Relaxed structures: Cmcm CaAg(001) on Pm-3m FeCo(110)

2 cells of CaAg(001) on 4 of FeCo(110), with [100] along [1-10]; the film is strained by +0.5% and +0.3% in the plane and −0.5% along its normal. The learned potential PET-MAD placed the film on the substrate, for up to three pairs of terminations. DFT then relaxed up to 6 Å on each side of the interface, with the rest of the substrate held and the rest of the film rigid, and the same atoms of each slab alone.

The interface (10 Ag, 10 Ca, 24 Co and 24 Fe atoms), relaxed in r2SCAN+rVV10:
68
Lattice="0 3.9993 0 -11.3118 0 0 0 0 35.84" pbc="T T F"
Co -9.898 0 7.118
Co -7.07 0 7.118
Co -4.242 0 7.118
Co -1.414 0 7.118
Fe -8.484 2 7.118
Fe -5.656 2 7.118
Fe -2.828 2 7.118
Fe 0 2 7.118
Fe -8.484 0 9.117
Fe -5.656 0 9.117
Fe -2.828 0 9.117
Fe 0 0 9.117
Co -9.898 2 9.117
Co -7.07 2 9.117
Co -4.242 2 9.117
Co -1.414 2 9.117
Co -9.898 0 11.117
Co -7.07 0 11.117
Co -4.242 0 11.117
Co -1.414 0 11.117
Fe -8.484 2 11.117
Fe -5.656 2 11.117
Fe -2.828 2 11.117
Fe 0 2 11.117
Fe -8.483 0.003 13.11
Fe -5.655 0.002 13.107
Co -9.898 2 13.108
Co -7.069 2.003 13.105
Co -4.242 2.001 13.109
Co -1.413 1.998 13.104
Fe -2.827 3.998 13.11
Fe 0 3.999 13.107
Co -9.902 0.001 15.098
Co -7.063 0.009 15.113
Co -4.246 0 15.098
Fe -8.469 2.008 15.108
Fe -5.669 2.006 15.114
Fe -2.814 1.993 15.108
Fe -0.013 1.995 15.112
Co -1.407 3.992 15.113
Co -9.9 2.005 16.968
Co -4.244 1.998 16.97
Fe -8.499 0.035 17.099
Co -7.07 2.036 17.068
Co -1.412 1.968 17.065
Fe -2.841 3.966 17.098
Fe -5.629 0.007 17.16
Fe -11.286 3.993 17.161
Ag -7.072 0.699 19.41
Ag -1.42 3.287 19.411
Ca -3.869 1.238 19.623
Ca -9.523 2.748 19.621
Ag -8.694 0.877 21.83
Ca -0.667 1.069 21.842
Ca -6.324 2.911 21.843
Ag -3.041 3.113 21.833
Ag -7.117 0.974 24.16
Ca -3.912 1.011 24.159
Ca -9.567 3.01 24.159
Ag -1.461 2.973 24.16
Ag -8.816 0.999 26.464
Ca -0.682 0.987 26.455
Ca -6.338 2.986 26.455
Ag -3.16 2.999 26.464
Ag -7.025 0.989 28.681
Ca -3.843 0.996 28.698
Ca -9.499 2.996 28.698
Ag -1.369 2.989 28.681

The strained slab of Cmcm CaAg(001) alone (10 Ag and 10 Ca atoms), relaxed in r2SCAN+rVV10:
20
Lattice="0 3.9993 0 -11.3118 0 0 0 0 22.4" pbc="T T F"
Ag -6.976 0.992 6.697
Ca -3.783 0.997 6.656
Ca -9.44 2.993 6.657
Ag -1.319 2.995 6.699
Ag -8.735 0.996 8.885
Ca -0.617 0.992 8.916
Ca -6.273 2.99 8.915
Ag -3.08 2.998 8.885
Ag -7.066 0.974 11.203
Ca -3.861 1.011 11.202
Ca -9.516 3.011 11.202
Ag -1.41 2.974 11.203
Ag -8.765 1 13.507
Ca -0.631 0.987 13.498
Ca -6.287 2.987 13.498
Ag -3.109 2.999 13.507
Ag -6.974 0.989 15.724
Ca -3.792 0.997 15.741
Ca -9.448 2.996 15.741
Ag -1.318 2.989 15.724
